Relaxed structures: I41/amd Sn(101) on P4/mmm TiAlN2(001) [rock salt (100)]

4 cells of Sn(101) on 9 of TiAlN2(001), with [1-1-1] along [100]; the film is strained by +1.5% and −2.3% in the plane and +0.9% along its normal. The learned potential PET-MAD placed the film on the substrate, for up to three pairs of terminations. DFT then relaxed up to 6 Å on each side of the interface, with the rest of the substrate held and the rest of the film rigid, and the same atoms of each slab alone.

The interface (Al27N54Sn40Ti27), relaxed in r2SCAN+rVV10:
148
Lattice="-8.7701 0 0 -2.9234 -8.7701 0 0 0 38.4" pbc="T T F"
N -10.236 -7.308 6.723
N -7.313 -7.308 6.723
N -4.39 -7.308 6.723
N -7.313 -4.385 6.723
N -4.39 -4.385 6.723
N -1.466 -4.385 6.723
N -7.313 -1.461 6.723
N -4.39 -1.461 6.723
N -1.466 -1.461 6.723
Al -8.77 -8.768 6.809
Al -5.847 -8.768 6.809
Al -2.924 -8.768 6.809
Al -8.77 -5.844 6.809
Al -5.847 -5.844 6.809
Al -2.924 -5.844 6.809
Al -8.77 -2.921 6.809
Al -5.847 -2.921 6.809
Al -2.924 -2.921 6.809
Ti -10.232 -7.309 8.881
Ti -7.309 -7.309 8.881
Ti -4.386 -7.309 8.881
N -8.771 -5.847 8.887
N -5.847 -5.847 8.887
N -2.924 -5.847 8.887
Ti -7.309 -4.385 8.881
Ti -4.386 -4.385 8.881
Ti -1.462 -4.385 8.881
N -8.771 -2.924 8.887
N -5.847 -2.924 8.887
N -2.924 -2.924 8.887
Ti -7.309 -1.462 8.881
Ti -4.386 -1.462 8.881
Ti -1.462 -1.462 8.881
N -5.847 0 8.887
N -2.924 0 8.887
N -0.001 0 8.887
N -10.232 -7.308 10.966
N -7.308 -7.308 10.966
N -4.385 -7.308 10.966
Al -8.77 -5.847 10.966
Al -5.847 -5.847 10.966
Al -2.923 -5.847 10.966
N -7.308 -4.385 10.966
N -4.385 -4.385 10.966
N -1.462 -4.385 10.966
Al -8.77 -2.923 10.966
Al -5.847 -2.923 10.966
Al -2.923 -2.923 10.966
N -7.308 -1.462 10.966
N -4.385 -1.462 10.966
N -1.462 -1.462 10.966
Al -5.847 0 10.966
Al -2.923 0 10.966
Al 0 0 10.966
N -8.769 -5.848 13.041
N -5.847 -5.849 13.043
N -2.924 -5.848 13.04
N -8.77 -2.924 13.042
N -5.846 -2.926 13.04
N -2.922 -2.924 13.041
N -5.846 -0.001 13.039
N -2.923 0 13.036
N 0 0 13.04
Ti -10.233 -7.308 13.072
Ti -7.309 -7.311 13.072
Ti -4.382 -7.306 13.063
Ti -7.307 -4.385 13.076
Ti -4.384 -4.385 13.067
Ti -1.463 -4.391 13.076
Ti -7.303 -1.462 13.07
Ti -4.387 -1.464 13.062
Ti -1.463 -1.461 13.069
N -7.316 -7.312 15.134
N -4.385 -7.309 15.141
N -10.223 -4.396 15.149
N -4.383 -4.389 15.146
N -7.301 -1.468 15.141
N -4.383 -1.463 15.134
N -1.454 -1.462 15.125
Al -2.934 -8.748 15.183
N -10.233 -7.301 15.151
Al -8.773 -5.862 15.178
Al -5.821 -5.866 15.181
Al -2.947 -5.861 15.196
N -7.317 -4.381 15.152
Al -8.764 -2.917 15.167
Al -5.817 -2.912 15.192
Al -2.952 -2.905 15.181
Al -5.83 -0.022 15.19
Al -2.926 -0.002 15.203
N -8.772 -8.761 17.136
N -5.866 -5.858 17.123
N -2.906 -2.915 17.127
N -8.762 -0.015 17.129
N -2.923 -0.005 17.144
N -8.759 -5.852 17.195
N -2.924 -5.845 17.162
N -8.777 -2.921 17.171
N -5.841 -2.93 17.151
Ti -10.247 -7.304 17.336
Ti -7.305 -7.313 17.285
Ti -10.228 -4.383 17.259
Ti -7.309 -4.395 17.269
Ti -7.296 -1.472 17.303
Ti -1.463 -1.468 17.266
Ti -4.383 -4.379 17.358
Ti -4.346 -7.305 17.521
Ti -4.412 -1.474 17.556
Sn -5.124 -5.722 19.902
Sn -3.779 -3.049 20.012
Sn -6.346 -1.162 20.029
Sn -1.728 -0.877 20.079
Sn -7.046 -7.952 20.186
Sn -11.233 -7.635 20.187
Sn -10.152 -4.889 20.318
Sn -7.439 -3.851 20.433
Sn -8.455 -6.658 22.423
Sn -9.237 -2.165 22.426
Sn -4.079 -6.503 22.552
Sn -4.875 -2.166 22.568
Sn -6.416 -4.626 23.22
Sn -7.137 -0.245 23.195
Sn -2.73 -0.191 23.155
Sn -1.913 -4.609 23.312
Sn -7.371 -7.527 25.209
Sn -2.986 -7.527 25.209
Sn -8.101 -3.142 25.209
Sn -3.716 -3.142 25.209
Sn -9.57 -5.639 26.061
Sn -5.185 -5.639 26.061
Sn -5.916 -1.253 26.061
Sn -1.531 -1.253 26.061
Sn -10.602 -8.547 28.011
Sn -6.217 -8.547 28.011
Sn -6.948 -4.162 28.011
Sn -2.563 -4.162 28.011
Sn -8.414 -6.656 28.923
Sn -4.029 -6.656 28.923
Sn -9.144 -2.271 28.923
Sn -4.759 -2.271 28.923
Sn -10.291 -5.068 30.784
Sn -5.906 -5.068 30.784
Sn -6.636 -0.683 30.784
Sn -2.252 -0.683 30.784
Sn -7.329 -7.599 31.627
Sn -2.944 -7.599 31.627
Sn -8.06 -3.214 31.627
Sn -3.674 -3.214 31.627

The strained slab of I41/amd Sn(101) alone (Sn40), relaxed in r2SCAN+rVV10:
40
Lattice="-8.7701 0 0 -2.9234 -8.7701 0 0 0 25.6" pbc="T T F"
Sn -9.561 -5.615 6.915
Sn -5.916 -1.223 6.933
Sn -5.195 -5.595 6.993
Sn -1.528 -1.218 6.968
Sn -10.967 -8.131 7.742
Sn -6.599 -8.133 7.732
Sn -2.917 -3.756 7.74
Sn -7.345 -3.733 7.732
Sn -8.462 -6.58 9.599
Sn -4.056 -6.601 9.624
Sn -9.183 -2.201 9.627
Sn -4.8 -2.208 9.596
Sn -6.29 -4.684 10.456
Sn -1.908 -4.679 10.478
Sn -7.015 -0.294 10.471
Sn -2.647 -0.299 10.465
Sn -7.345 -7.578 12.388
Sn -2.96 -7.578 12.388
Sn -8.076 -3.193 12.388
Sn -3.691 -3.193 12.388
Sn -9.544 -5.689 13.241
Sn -5.159 -5.689 13.241
Sn -5.89 -1.304 13.241
Sn -1.505 -1.304 13.241
Sn -10.577 -8.597 15.191
Sn -6.192 -8.597 15.191
Sn -6.923 -4.212 15.191
Sn -2.537 -4.212 15.191
Sn -8.388 -6.706 16.103
Sn -4.003 -6.706 16.103
Sn -9.119 -2.321 16.103
Sn -4.734 -2.321 16.103
Sn -10.265 -5.118 17.964
Sn -5.88 -5.118 17.964
Sn -6.611 -0.733 17.964
Sn -2.226 -0.733 17.964
Sn -7.303 -7.649 18.806
Sn -2.918 -7.649 18.806
Sn -8.034 -3.264 18.806
Sn -3.649 -3.264 18.806

The interface (Al27N54Sn40Ti27), relaxed in r2SCAN+rVV10:
148
Lattice="-8.7701 0 0 -2.9234 -8.7701 0 0 0 38.4" pbc="T T F"
Ti -10.237 -7.31 6.642
Ti -7.314 -7.31 6.642
Ti -4.39 -7.31 6.642
N -8.775 -5.847 6.592
N -5.852 -5.847 6.592
N -2.928 -5.847 6.592
Ti -7.313 -4.386 6.642
Ti -4.39 -4.386 6.642
Ti -1.467 -4.386 6.642
N -8.775 -2.924 6.592
N -5.852 -2.924 6.592
N -2.928 -2.924 6.592
Ti -7.314 -1.463 6.642
Ti -4.39 -1.463 6.642
Ti -1.467 -1.463 6.642
N -5.852 0 6.592
N -2.929 0 6.592
N -0.005 0 6.592
N -10.233 -7.308 8.649
N -7.31 -7.308 8.649
N -4.386 -7.308 8.649
Al -8.77 -5.847 8.649
Al -5.846 -5.847 8.649
Al -2.923 -5.847 8.649
N -7.31 -4.385 8.649
N -4.386 -4.385 8.649
N -1.463 -4.385 8.649
Al -8.77 -2.923 8.649
Al -5.846 -2.923 8.649
Al -2.923 -2.923 8.649
N -7.31 -1.462 8.649
N -4.386 -1.462 8.649
N -1.463 -1.462 8.649
Al -5.846 0 8.649
Al -2.923 0 8.649
Al 0 0 8.649
Ti -10.232 -7.308 10.728
Ti -7.308 -7.308 10.728
Ti -4.385 -7.308 10.728
N -8.77 -5.847 10.728
N -5.847 -5.847 10.728
N -2.923 -5.847 10.728
Ti -7.308 -4.385 10.728
Ti -4.385 -4.385 10.728
Ti -1.462 -4.385 10.728
N -8.77 -2.923 10.728
N -5.847 -2.923 10.728
N -2.923 -2.923 10.728
Ti -7.308 -1.462 10.728
Ti -4.385 -1.462 10.728
Ti -1.462 -1.462 10.728
N -5.847 0 10.728
N -2.923 0 10.728
N 0 0 10.728
N -10.234 -7.308 12.815
N -7.308 -7.306 12.816
N -4.384 -7.307 12.813
Al -8.767 -5.849 12.84
Al -5.847 -5.848 12.85
Al -2.926 -5.845 12.83
N -7.307 -4.386 12.815
N -4.384 -4.384 12.82
N -1.461 -4.383 12.818
Al -5.839 -2.918 12.838
Al -2.93 -2.917 12.829
N -7.31 -1.462 12.818
N -4.383 -1.466 12.82
N -1.461 -1.465 12.818
Al -8.769 -0.007 12.847
Al -5.841 -0.007 12.824
Al -2.93 -0.004 12.841
Al -8.77 -2.917 12.854
N -5.84 -8.765 14.877
Ti -4.373 -7.299 14.946
N -5.851 -5.851 14.905
N -2.933 -5.851 14.879
N -8.755 -5.841 14.885
Ti -7.297 -4.374 14.943
N -8.764 -2.917 14.904
N -5.851 -2.928 14.888
N -2.922 -2.913 14.909
N -5.842 -0.005 14.864
N -0.008 -0.011 14.901
Ti -7.339 -7.368 14.972
Ti -10.214 -7.306 14.954
Ti -1.498 -4.401 14.956
Ti -4.354 -4.345 14.976
Ti -4.393 -1.464 15.019
Ti -1.512 -1.477 14.967
Ti -7.248 -1.433 14.975
N -10.266 -7.279 16.996
N -7.326 -7.266 17.021
N -4.359 -7.294 16.985
Al -8.763 -5.842 17.003
Al -5.851 -5.85 16.982
N -10.187 -4.421 17.002
N -7.332 -4.405 16.989
N -4.385 -4.431 17.031
Al -8.765 -2.918 17
N -7.338 -1.459 17.02
N -1.43 -1.449 17.017
Al -8.771 -0.008 16.992
Al -2.929 -5.855 17.106
N -4.385 -1.455 17.087
Al -5.822 -8.767 17.296
Al -5.844 -2.944 17.283
Al -2.915 -2.921 17.279
Al -5.845 -0.007 17.372
Sn -9.73 -8.084 19.927
Sn -2.256 -3.295 19.94
Sn -5.661 -7.923 19.954
Sn -6.38 -3.326 19.964
Sn -3.265 -6.111 20.487
Sn -7.719 -5.918 20.648
Sn -8.659 -1.626 20.67
Sn -4.26 -1.487 21.034
Sn -9.664 -4.461 22.49
Sn -5.207 -4.484 22.496
Sn -1.675 -0.069 22.617
Sn -9.043 -8.742 22.784
Sn -2.491 -6.846 23.335
Sn -6.783 -6.88 23.445
Sn -7.511 -2.556 23.413
Sn -3.08 -2.614 23.547
Sn -8.567 -5.489 25.414
Sn -4.181 -5.489 25.414
Sn -4.912 -1.104 25.414
Sn -0.527 -1.104 25.414
Sn -10.035 -7.985 26.266
Sn -5.65 -7.985 26.266
Sn -6.381 -3.6 26.266
Sn -1.996 -3.6 26.266
Sn -7.413 -6.508 28.216
Sn -3.028 -6.508 28.216
Sn -8.144 -2.123 28.216
Sn -3.759 -2.123 28.216
Sn -9.61 -4.617 29.128
Sn -5.224 -4.617 29.128
Sn -5.955 -0.232 29.128
Sn -1.57 -0.232 29.128
Sn -10.756 -7.414 30.989
Sn -6.371 -7.414 30.989
Sn -7.102 -3.029 30.989
Sn -2.717 -3.029 30.989
Sn -8.525 -5.56 31.832
Sn -4.14 -5.56 31.832
Sn -4.87 -1.175 31.832
Sn -0.485 -1.175 31.832
